Relaxed crystal structures

LiCuIn2Te4 (I-4), relaxed in HSE06:
{"group": "I-4", "cell": {"a": 6.335, "c": 12.642}, "sites": [["Li", "2a", 0, 0, 0], ["Cu", "2c", 0, 0.5, 0.25], ["In", "2b", 0, 0, 0.5], ["In", "2d", 0, 0.5, 0.75], ["Te", "8g", 0.2323, 0.2577, 0.1284]]}
